Relaxed structures from a DFT study of the step Ge2H6(g) → GeH3* + GeH3* (at the two atoms of one dimer (bare Ge and bare Ge)) on otherwise H-covered Si(001)-2×1

They can include metastable forms, forms that only their symmetry keeps from distorting, and reference structures, such as a clean host or a free molecule. Many lattices were held, and may come from another functional. Learned potentials proposed many of the starting structures, and made any amorphous part.

A slab (4 Ge, 52 H and 110 Si atoms), relaxed in r2SCAN+rVV10 with the first 64 atoms held:
166
Lattice="15.3748 0 0 0 15.3748 0 0 0 22" pbc="T T F"
H 1.922 0.789 4.75
H 5.766 0.789 4.75
H 9.609 0.789 4.75
H 13.453 0.789 4.75
H 1.922 3.055 4.75
H 5.766 3.055 4.75
H 9.609 3.055 4.75
H 13.453 3.055 4.75
H 1.922 4.633 4.75
H 5.766 4.633 4.75
H 9.609 4.633 4.75
H 13.453 4.633 4.75
H 1.922 6.899 4.75
H 5.766 6.899 4.75
H 9.609 6.899 4.75
H 13.453 6.899 4.75
H 1.922 8.476 4.75
H 5.766 8.476 4.75
H 9.609 8.476 4.75
H 13.453 8.476 4.75
H 1.922 10.742 4.75
H 5.766 10.742 4.75
H 9.609 10.742 4.75
H 13.453 10.742 4.75
H 1.922 12.32 4.75
H 5.766 12.32 4.75
H 9.609 12.32 4.75
H 13.453 12.32 4.75
H 1.922 14.586 4.75
H 5.766 14.586 4.75
H 9.609 14.586 4.75
H 13.453 14.586 4.75
Si 1.922 1.922 5.718
Si 5.766 1.922 5.718
Si 9.609 1.922 5.718
Si 13.453 1.922 5.718
Si 1.922 5.766 5.718
Si 5.766 5.766 5.718
Si 9.609 5.766 5.718
Si 13.453 5.766 5.718
Si 1.922 9.609 5.718
Si 5.766 9.609 5.718
Si 9.609 9.609 5.718
Si 13.453 9.609 5.718
Si 1.922 13.453 5.718
Si 5.766 13.453 5.718
Si 9.609 13.453 5.718
Si 13.453 13.453 5.718
Si 0 1.922 7.077
Si 3.844 1.922 7.077
Si 7.687 1.922 7.077
Si 11.531 1.922 7.077
Si 0 5.766 7.077
Si 3.844 5.766 7.077
Si 7.687 5.766 7.077
Si 11.531 5.766 7.077
Si 0 9.609 7.077
Si 3.844 9.609 7.077
Si 7.687 9.609 7.077
Si 11.531 9.609 7.077
Si 0 13.453 7.077
Si 3.844 13.453 7.077
Si 7.687 13.453 7.077
Si 11.531 13.453 7.077
Si 3.876 0 8.433
Si 7.654 0 8.432
Si 11.564 0 8.433
Si 15.343 0 8.433
Si 3.875 3.843 8.432
Si 7.655 3.843 8.432
Si 11.564 3.843 8.433
Si 15.342 3.843 8.432
Si 3.877 7.687 8.434
Si 7.657 7.687 8.435
Si 11.563 7.687 8.435
Si 15.341 7.687 8.435
Si 3.876 11.532 8.431
Si 7.656 11.531 8.433
Si 11.565 11.532 8.433
Si 15.343 11.531 8.433
Si 1.922 0 9.706
Si 9.609 0 9.704
Si 1.921 3.844 9.706
Si 9.61 3.843 9.706
Si 1.922 7.687 9.707
Si 9.61 7.687 9.711
Si 1.922 11.531 9.706
Si 9.611 11.532 9.706
Si 5.765 0 9.873
Si 13.454 0 9.873
Si 5.764 3.841 9.87
Si 13.454 3.843 9.873
Si 5.767 7.687 9.875
Si 13.452 7.687 9.877
Si 5.765 11.534 9.87
Si 13.454 11.532 9.873
Si 1.922 1.922 11.019
Si 9.609 1.921 11.018
Si 1.922 5.765 11.021
Si 9.61 5.764 11.023
Si 1.924 9.609 11.021
Si 9.614 9.611 11.022
Si 1.922 13.453 11.02
Si 9.609 13.454 11.018
Si 5.765 1.921 11.274
Si 13.454 1.921 11.274
Si 5.764 5.76 11.27
Si 13.455 5.763 11.276
Si 5.764 9.615 11.27
Si 13.455 9.612 11.277
Si 5.765 13.453 11.274
Si 13.454 13.453 11.274
Si 0.11 1.922 12.513
Si 3.734 1.922 12.512
Si 7.797 1.917 12.51
Si 11.421 1.916 12.509
Si 7.793 5.741 12.503
Si 11.423 5.744 12.51
Si 0.111 5.765 12.516
Si 3.736 5.763 12.511
Si 0.112 9.609 12.515
Si 3.737 9.611 12.512
Si 7.796 9.633 12.498
Si 11.425 9.63 12.514
Si 0.111 13.453 12.513
Si 3.734 13.453 12.512
Si 7.797 13.458 12.511
Si 11.421 13.459 12.51
Si 0.719 0 13.73
Si 3.126 0 13.729
Si 8.406 0 13.73
Si 10.813 0 13.729
Si 0.719 3.843 13.732
Si 3.127 3.843 13.731
Si 8.405 3.832 13.731
Si 10.813 3.83 13.731
Si 0.727 7.687 13.729
Si 3.133 7.687 13.726
Si 0.72 11.531 13.732
Si 3.128 11.531 13.731
Si 8.405 11.541 13.729
Si 10.813 11.545 13.732
Ge 8.347 7.689 13.783
Ge 10.852 7.686 13.797
H 0.185 0 15.123
H 3.661 0 15.123
H 7.87 0 15.122
H 11.349 0.001 15.122
H 0.185 3.842 15.125
H 3.662 3.844 15.124
H 7.87 3.833 15.125
H 11.35 3.829 15.124
H 0.21 7.688 15.128
H 3.664 7.685 15.121
H 0.185 11.531 15.125
H 3.663 11.532 15.124
H 7.868 11.534 15.123
H 11.349 11.549 15.125
H 13.227 7.534 16.036
Ge 7.348 7.73 15.99
Ge 11.702 7.653 16.058
H 6.324 8.865 16.06
H 6.634 6.408 16.275
H 11.123 6.458 16.814
H 11.316 8.938 16.791
H 8.404 7.961 17.072

A slab (4 Ge, 52 H and 110 Si atoms), relaxed in rev-vdW-DF2 with the first 64 atoms held:
166
Lattice="15.3748 0 0 0 15.3748 0 0 0 22" pbc="T T F"
H 1.922 0.789 4.75
H 5.766 0.789 4.75
H 9.609 0.789 4.75
H 13.453 0.789 4.75
H 1.922 3.055 4.75
H 5.766 3.055 4.75
H 9.609 3.055 4.75
H 13.453 3.055 4.75
H 1.922 4.633 4.75
H 5.766 4.633 4.75
H 9.609 4.633 4.75
H 13.453 4.633 4.75
H 1.922 6.899 4.75
H 5.766 6.899 4.75
H 9.609 6.899 4.75
H 13.453 6.899 4.75
H 1.922 8.476 4.75
H 5.766 8.476 4.75
H 9.609 8.476 4.75
H 13.453 8.476 4.75
H 1.922 10.742 4.75
H 5.766 10.742 4.75
H 9.609 10.742 4.75
H 13.453 10.742 4.75
H 1.922 12.32 4.75
H 5.766 12.32 4.75
H 9.609 12.32 4.75
H 13.453 12.32 4.75
H 1.922 14.586 4.75
H 5.766 14.586 4.75
H 9.609 14.586 4.75
H 13.453 14.586 4.75
Si 1.922 1.922 5.718
Si 5.766 1.922 5.718
Si 9.609 1.922 5.718
Si 13.453 1.922 5.718
Si 1.922 5.766 5.718
Si 5.766 5.766 5.718
Si 9.609 5.766 5.718
Si 13.453 5.766 5.718
Si 1.922 9.609 5.718
Si 5.766 9.609 5.718
Si 9.609 9.609 5.718
Si 13.453 9.609 5.718
Si 1.922 13.453 5.718
Si 5.766 13.453 5.718
Si 9.609 13.453 5.718
Si 13.453 13.453 5.718
Si 0 1.922 7.077
Si 3.844 1.922 7.077
Si 7.687 1.922 7.077
Si 11.531 1.922 7.077
Si 0 5.766 7.077
Si 3.844 5.766 7.077
Si 7.687 5.766 7.077
Si 11.531 5.766 7.077
Si 0 9.609 7.077
Si 3.844 9.609 7.077
Si 7.687 9.609 7.077
Si 11.531 9.609 7.077
Si 0 13.453 7.077
Si 3.844 13.453 7.077
Si 7.687 13.453 7.077
Si 11.531 13.453 7.077
Si 3.876 0 8.444
Si 7.654 0 8.443
Si 11.565 0 8.444
Si 15.343 0 8.444
Si 3.874 3.843 8.442
Si 7.655 3.843 8.443
Si 11.564 3.843 8.444
Si 15.343 3.843 8.444
Si 3.877 7.687 8.445
Si 7.657 7.687 8.446
Si 11.563 7.687 8.446
Si 15.341 7.687 8.446
Si 3.875 11.532 8.442
Si 7.656 11.532 8.444
Si 11.565 11.532 8.444
Si 15.343 11.532 8.444
Si 1.922 0 9.729
Si 9.609 0 9.725
Si 1.921 3.844 9.729
Si 9.609 3.844 9.728
Si 1.922 7.687 9.729
Si 9.61 7.687 9.733
Si 1.922 11.531 9.729
Si 9.611 11.532 9.727
Si 5.765 0 9.892
Si 13.454 0 9.893
Si 5.763 3.84 9.888
Si 13.455 3.842 9.892
Si 5.767 7.687 9.894
Si 13.452 7.687 9.897
Si 5.764 11.535 9.887
Si 13.455 11.532 9.892
Si 1.922 1.922 11.054
Si 9.609 1.921 11.05
Si 1.922 5.765 11.055
Si 9.609 5.764 11.057
Si 1.924 9.609 11.055
Si 9.614 9.612 11.055
Si 1.922 13.453 11.054
Si 9.609 13.454 11.051
Si 5.765 1.921 11.301
Si 13.454 1.921 11.302
Si 5.762 5.759 11.296
Si 13.455 5.762 11.303
Si 5.764 9.616 11.295
Si 13.457 9.612 11.304
Si 5.765 13.454 11.301
Si 13.455 13.453 11.302
Si 7.788 5.74 12.544
Si 7.791 9.636 12.538
Si 0.108 1.922 12.555
Si 3.737 1.922 12.554
Si 7.794 1.916 12.55
Si 11.424 1.916 12.55
Si 11.426 5.742 12.55
Si 0.108 5.765 12.557
Si 3.739 5.763 12.552
Si 0.11 9.609 12.557
Si 3.741 9.611 12.553
Si 11.428 9.632 12.553
Si 0.108 13.452 12.555
Si 3.738 13.453 12.554
Si 7.794 13.459 12.551
Si 11.424 13.459 12.55
Si 0.714 0 13.785
Si 3.131 0 13.785
Si 8.401 0 13.783
Si 10.817 0 13.783
Si 0.715 3.843 13.787
Si 3.132 3.843 13.786
Si 8.399 3.831 13.785
Si 10.817 3.829 13.785
Si 0.724 7.687 13.783
Si 3.138 7.687 13.78
Ge 8.334 7.69 13.842
Si 0.716 11.531 13.787
Si 3.133 11.531 13.786
Si 8.4 11.543 13.783
Si 10.817 11.546 13.786
Ge 10.857 7.686 13.853
H 0.168 -0.001 15.188
H 3.678 0 15.188
H 7.853 0 15.185
H 11.366 0.001 15.185
H 0.168 3.843 15.19
H 3.68 3.845 15.189
H 7.852 3.832 15.188
H 11.365 3.829 15.188
H 0.196 7.688 15.192
H 3.68 7.685 15.185
H 0.169 11.53 15.19
H 3.681 11.531 15.189
H 7.851 11.535 15.186
H 11.363 11.549 15.189
H 13.277 7.538 16.088
Ge 7.301 7.733 16.056
Ge 11.74 7.658 16.123
H 6.263 8.873 16.112
H 6.584 6.397 16.335
H 11.162 6.454 16.892
H 11.354 8.954 16.863
H 8.353 7.971 17.157

A slab (4 Ge, 52 H and 110 Si atoms), relaxed in PBEsol with the first 64 atoms held:
166
Lattice="15.3748 0 0 0 15.3748 0 0 0 22" pbc="T T F"
H 1.922 0.789 4.75
H 5.766 0.789 4.75
H 9.609 0.789 4.75
H 13.453 0.789 4.75
H 1.922 3.055 4.75
H 5.766 3.055 4.75
H 9.609 3.055 4.75
H 13.453 3.055 4.75
H 1.922 4.633 4.75
H 5.766 4.633 4.75
H 9.609 4.633 4.75
H 13.453 4.633 4.75
H 1.922 6.899 4.75
H 5.766 6.899 4.75
H 9.609 6.899 4.75
H 13.453 6.899 4.75
H 1.922 8.476 4.75
H 5.766 8.476 4.75
H 9.609 8.476 4.75
H 13.453 8.476 4.75
H 1.922 10.742 4.75
H 5.766 10.742 4.75
H 9.609 10.742 4.75
H 13.453 10.742 4.75
H 1.922 12.32 4.75
H 5.766 12.32 4.75
H 9.609 12.32 4.75
H 13.453 12.32 4.75
H 1.922 14.586 4.75
H 5.766 14.586 4.75
H 9.609 14.586 4.75
H 13.453 14.586 4.75
Si 1.922 1.922 5.718
Si 5.766 1.922 5.718
Si 9.609 1.922 5.718
Si 13.453 1.922 5.718
Si 1.922 5.766 5.718
Si 5.766 5.766 5.718
Si 9.609 5.766 5.718
Si 13.453 5.766 5.718
Si 1.922 9.609 5.718
Si 5.766 9.609 5.718
Si 9.609 9.609 5.718
Si 13.453 9.609 5.718
Si 1.922 13.453 5.718
Si 5.766 13.453 5.718
Si 9.609 13.453 5.718
Si 13.453 13.453 5.718
Si 0 1.922 7.077
Si 3.844 1.922 7.077
Si 7.687 1.922 7.077
Si 11.531 1.922 7.077
Si 0 5.766 7.077
Si 3.844 5.766 7.077
Si 7.687 5.766 7.077
Si 11.531 5.766 7.077
Si 0 9.609 7.077
Si 3.844 9.609 7.077
Si 7.687 9.609 7.077
Si 11.531 9.609 7.077
Si 0 13.453 7.077
Si 3.844 13.453 7.077
Si 7.687 13.453 7.077
Si 11.531 13.453 7.077
Si 3.878 0 8.433
Si 7.652 0 8.432
Si 11.566 0 8.433
Si 15.34 0 8.433
Si 3.877 3.843 8.432
Si 7.653 3.843 8.433
Si 11.565 3.843 8.433
Si 15.34 3.843 8.432
Si 3.879 7.687 8.434
Si 7.654 7.687 8.434
Si 11.565 7.687 8.434
Si 15.339 7.687 8.434
Si 3.877 11.532 8.431
Si 7.653 11.531 8.433
Si 11.566 11.531 8.433
Si 15.34 11.531 8.432
Si 1.922 0 9.705
Si 9.609 0 9.703
Si 1.921 3.843 9.705
Si 9.609 3.844 9.706
Si 1.922 7.687 9.705
Si 9.61 7.687 9.709
Si 1.922 11.531 9.705
Si 9.611 11.532 9.705
Si 5.765 0 9.874
Si 13.453 0 9.874
Si 5.764 3.841 9.871
Si 13.453 3.843 9.874
Si 5.767 7.687 9.876
Si 13.451 7.687 9.878
Si 5.764 11.534 9.871
Si 13.454 11.532 9.874
Si 1.922 1.922 11.021
Si 9.609 1.921 11.019
Si 1.921 5.765 11.021
Si 9.609 5.765 11.025
Si 1.922 9.609 11.021
Si 9.612 9.611 11.023
Si 1.922 13.453 11.021
Si 9.609 13.454 11.02
Si 5.764 1.921 11.273
Si 13.453 1.921 11.274
Si 5.763 5.761 11.27
Si 13.453 5.763 11.275
Si 5.764 9.614 11.27
Si 13.454 9.612 11.275
Si 5.765 13.454 11.273
Si 13.454 13.454 11.274
Si 0.109 1.921 12.511
Si 3.735 1.921 12.511
Si 7.795 1.916 12.509
Si 11.422 1.915 12.508
Si 7.791 5.744 12.505
Si 11.423 5.746 12.51
Si 0.109 5.765 12.512
Si 3.735 5.764 12.509
Si 0.11 9.609 12.512
Si 3.736 9.611 12.51
Si 7.794 9.632 12.5
Si 11.424 9.629 12.512
Si 0.109 13.453 12.511
Si 3.735 13.453 12.511
Si 7.795 13.459 12.509
Si 11.422 13.459 12.509
Si 0.722 0 13.725
Si 3.122 0 13.725
Si 8.409 0 13.725
Si 10.808 0 13.725
Si 0.722 3.843 13.725
Si 3.122 3.843 13.725
Si 8.408 3.832 13.725
Si 10.808 3.83 13.725
Si 0.726 7.687 13.724
Si 3.126 7.687 13.721
Si 0.723 11.531 13.725
Si 3.122 11.531 13.725
Si 8.408 11.542 13.723
Si 10.808 11.545 13.726
Ge 8.348 7.69 13.788
Ge 10.849 7.686 13.797
H 0.188 -0.001 15.134
H 3.656 0 15.134
H 7.873 0 15.133
H 11.344 0.001 15.133
H 0.189 3.842 15.134
H 3.656 3.844 15.133
H 7.872 3.833 15.134
H 11.342 3.831 15.134
H 0.196 7.687 15.135
H 3.66 7.687 15.131
H 0.189 11.531 15.134
H 3.657 11.531 15.134
H 7.871 11.535 15.132
H 11.341 11.546 15.135
H 13.247 7.557 16.019
Ge 7.369 7.727 16.007
Ge 11.713 7.662 16.055
H 6.34 8.865 16.088
H 6.661 6.394 16.293
H 11.146 6.456 16.818
H 11.317 8.95 16.791
H 8.446 7.956 17.079
